Relaxed structures: I4/mmm WSi2(001) on P63/mmc Mg(0001)

10 cells of WSi2(001) on 12 of Mg(0001), with [100] along [11-20]; the film is strained by +1.9% and −1.9% in the plane and +0.1% along its normal. The learned potential PET-MAD placed the film on the substrate, for up to three pairs of terminations. DFT then relaxed up to 6 Å on each side of the interface, with the rest of the substrate held and the rest of the film rigid, and the same atoms of each slab alone.

The interface (60 Mg, 60 Si and 30 W atoms), relaxed in r2SCAN+rVV10:
150
Lattice="-6.2835 0 0 0 -16.3251 0 0 0 35.84" pbc="T T F"
Mg -4.713 -15.418 6.52
Mg -1.571 -15.418 6.52
Mg -3.142 -12.697 6.52
Mg 0 -12.697 6.52
Mg -4.713 -9.976 6.52
Mg -1.571 -9.976 6.52
Mg -3.142 -7.255 6.52
Mg 0 -7.255 6.52
Mg -4.713 -4.534 6.52
Mg -1.571 -4.534 6.52
Mg -3.142 -1.814 6.52
Mg 0 -1.814 6.52
Mg -6.282 -14.512 9.136
Mg -3.14 -14.512 9.136
Mg -4.711 -11.791 9.136
Mg -1.57 -11.791 9.136
Mg -6.282 -9.07 9.136
Mg -3.14 -9.07 9.136
Mg -4.711 -6.35 9.136
Mg -1.57 -6.35 9.136
Mg -6.282 -3.629 9.136
Mg -3.14 -3.629 9.136
Mg -4.711 -0.908 9.136
Mg -1.57 -0.908 9.136
Mg -4.713 -15.418 11.733
Mg -1.571 -15.418 11.733
Mg -3.142 -12.697 11.733
Mg 0 -12.697 11.733
Mg -4.713 -9.976 11.733
Mg -1.571 -9.976 11.733
Mg -3.142 -7.256 11.733
Mg 0 -7.256 11.733
Mg -4.713 -4.535 11.733
Mg -1.571 -4.535 11.733
Mg -3.142 -1.814 11.733
Mg 0 -1.814 11.733
Mg -3.145 -9.02 14.165
Mg -0.003 -9.019 14.164
Mg -3.144 -14.543 14.347
Mg -0.003 -14.544 14.347
Mg -4.714 -11.861 14.277
Mg -1.573 -11.861 14.277
Mg -4.715 -6.363 14.375
Mg -1.574 -6.363 14.375
Mg -3.145 -3.633 14.415
Mg -0.003 -3.633 14.415
Mg -4.715 -0.935 14.472
Mg -1.574 -0.935 14.472
Mg -4.719 -9.932 16.459
Mg -1.574 -9.932 16.459
Mg -4.717 -15.083 16.97
Mg -1.576 -15.083 16.97
Mg -4.717 -4.752 17
Mg -1.577 -4.752 17
Mg -3.148 -12.413 17.069
Mg -0.006 -12.419 17.062
Mg -3.148 -7.48 17.108
Mg -0.006 -7.474 17.101
Mg -3.149 -1.77 17.277
Mg -0.007 -1.77 17.277
Si -4.719 -9.894 19.039
Si -1.581 -9.895 19.04
Si -4.721 -13.174 19.108
Si -1.577 -13.174 19.108
Si -4.722 -6.629 19.118
Si -1.577 -6.63 19.118
Si -4.721 -3.244 19.108
Si -1.579 -3.244 19.108
Si -4.721 -0.238 19.103
Si -1.579 -0.238 19.103
W -3.15 -14.822 20.41
W -0.008 -14.822 20.411
W -3.15 -11.543 20.394
W -0.008 -11.543 20.394
W -3.15 -8.255 20.401
W -0.008 -8.256 20.402
W -3.15 -4.983 20.409
W -0.008 -4.983 20.409
W -3.15 -1.736 20.447
W -0.008 -1.736 20.447
Si -4.721 -13.176 21.665
Si -1.579 -13.176 21.665
Si -4.72 -9.899 21.65
Si -1.579 -9.899 21.65
Si -4.721 -6.625 21.671
Si -1.579 -6.625 21.671
Si -4.721 -3.37 21.688
Si -1.579 -3.37 21.688
Si -4.721 -0.108 21.688
Si -1.579 -0.108 21.688
Si -3.15 -14.796 22.979
Si -0.008 -14.796 22.979
Si -3.15 -11.531 22.971
Si -0.008 -11.531 22.971
Si -3.15 -8.27 22.973
Si -0.008 -8.27 22.973
Si -3.15 -5.003 22.979
Si -0.008 -5.002 22.979
Si -3.15 -1.737 22.998
Si -0.008 -1.737 22.998
W -4.721 -13.165 24.298
W -1.579 -13.165 24.298
W -4.721 -9.9 24.298
W -1.579 -9.9 24.298
W -4.721 -6.635 24.298
W -1.579 -6.635 24.298
W -4.721 -3.37 24.298
W -1.579 -3.37 24.298
W -4.721 -0.105 24.298
W -1.579 -0.105 24.298
Si -3.148 -14.798 25.587
Si -0.006 -14.798 25.587
Si -3.148 -11.533 25.587
Si -0.006 -11.533 25.587
Si -3.148 -8.268 25.587
Si -0.006 -8.268 25.587
Si -3.148 -5.003 25.587
Si -0.006 -5.003 25.587
Si -3.148 -1.738 25.587
Si -0.006 -1.738 25.587
Si -4.716 -13.168 26.893
Si -1.574 -13.168 26.893
Si -4.716 -9.902 26.893
Si -1.574 -9.902 26.893
Si -4.716 -6.638 26.893
Si -1.574 -6.638 26.893
Si -4.716 -3.373 26.893
Si -1.574 -3.373 26.893
Si -4.716 -0.107 26.893
Si -1.574 -0.107 26.893
W -3.146 -14.8 28.141
W -0.004 -14.8 28.141
W -3.146 -11.535 28.141
W -0.004 -11.535 28.141
W -3.146 -8.269 28.141
W -0.004 -8.269 28.141
W -3.146 -5.005 28.141
W -0.004 -5.005 28.141
W -3.146 -1.74 28.141
W -0.004 -1.74 28.141
Si -4.713 -13.168 29.421
Si -1.572 -13.168 29.421
Si -4.713 -9.903 29.421
Si -1.572 -9.903 29.421
Si -4.713 -6.638 29.421
Si -1.572 -6.638 29.421
Si -4.713 -3.373 29.421
Si -1.572 -3.373 29.421
Si -4.713 -0.108 29.421
Si -1.572 -0.108 29.421

The strained slab of I4/mmm WSi2(001) alone (60 Si and 30 W atoms), relaxed in r2SCAN+rVV10:
90
Lattice="-6.2835 0 0 0 -16.3251 0 0 0 24" pbc="T T F"
Si -4.723 -13.169 6.863
Si -1.582 -13.169 6.863
Si -4.723 -9.903 6.863
Si -1.582 -9.904 6.863
Si -4.723 -6.639 6.863
Si -1.582 -6.638 6.863
Si -4.723 -3.373 6.863
Si -1.582 -3.374 6.863
Si -4.723 -0.109 6.863
Si -1.582 -0.108 6.863
W -3.153 -14.801 8.126
W -0.011 -14.801 8.126
W -3.153 -11.536 8.126
W -0.011 -11.536 8.126
W -3.153 -8.271 8.126
W -0.011 -8.271 8.126
W -3.153 -5.006 8.126
W -0.011 -5.006 8.126
W -3.153 -1.741 8.126
W -0.011 -1.741 8.126
Si -4.723 -13.168 9.392
Si -1.582 -13.168 9.392
Si -4.723 -9.903 9.392
Si -1.582 -9.903 9.392
Si -4.723 -6.638 9.392
Si -1.582 -6.638 9.392
Si -4.723 -3.373 9.392
Si -1.582 -3.373 9.392
Si -4.723 -0.108 9.392
Si -1.582 -0.108 9.392
Si -3.153 -14.8 10.689
Si -0.011 -14.8 10.689
Si -3.153 -11.535 10.689
Si -0.011 -11.535 10.689
Si -3.153 -8.27 10.689
Si -0.011 -8.27 10.689
Si -3.153 -5.005 10.689
Si -0.011 -5.005 10.689
Si -3.153 -1.74 10.689
Si -0.011 -1.74 10.689
W -4.723 -13.168 11.999
W -1.582 -13.168 11.999
W -4.723 -9.903 11.999
W -1.582 -9.903 11.999
W -4.723 -6.638 11.999
W -1.582 -6.638 11.999
W -4.723 -3.373 11.999
W -1.582 -3.373 11.999
W -4.723 -0.108 11.999
W -1.582 -0.108 11.999
Si -3.151 -14.801 13.289
Si -0.009 -14.801 13.289
Si -3.151 -11.536 13.289
Si -0.009 -11.536 13.289
Si -3.151 -8.271 13.289
Si -0.009 -8.271 13.289
Si -3.151 -5.006 13.289
Si -0.009 -5.006 13.289
Si -3.151 -1.741 13.289
Si -0.009 -1.741 13.289
Si -4.719 -13.171 14.594
Si -1.577 -13.171 14.594
Si -4.719 -9.905 14.594
Si -1.577 -9.905 14.594
Si -4.719 -6.641 14.594
Si -1.577 -6.641 14.594
Si -4.719 -3.376 14.594
Si -1.577 -3.376 14.594
Si -4.719 -0.111 14.594
Si -1.577 -0.111 14.594
W -3.149 -14.803 15.843
W -0.007 -14.803 15.843
W -3.149 -11.538 15.843
W -0.007 -11.538 15.843
W -3.149 -8.273 15.843
W -0.007 -8.273 15.843
W -3.149 -5.008 15.843
W -0.007 -5.008 15.843
W -3.149 -1.742 15.843
W -0.007 -1.742 15.843
Si -4.716 -13.171 17.123
Si -1.575 -13.171 17.123
Si -4.716 -9.906 17.123
Si -1.575 -9.906 17.123
Si -4.716 -6.641 17.123
Si -1.575 -6.641 17.123
Si -4.716 -3.376 17.123
Si -1.575 -3.376 17.123
Si -4.716 -0.111 17.123
Si -1.575 -0.111 17.123
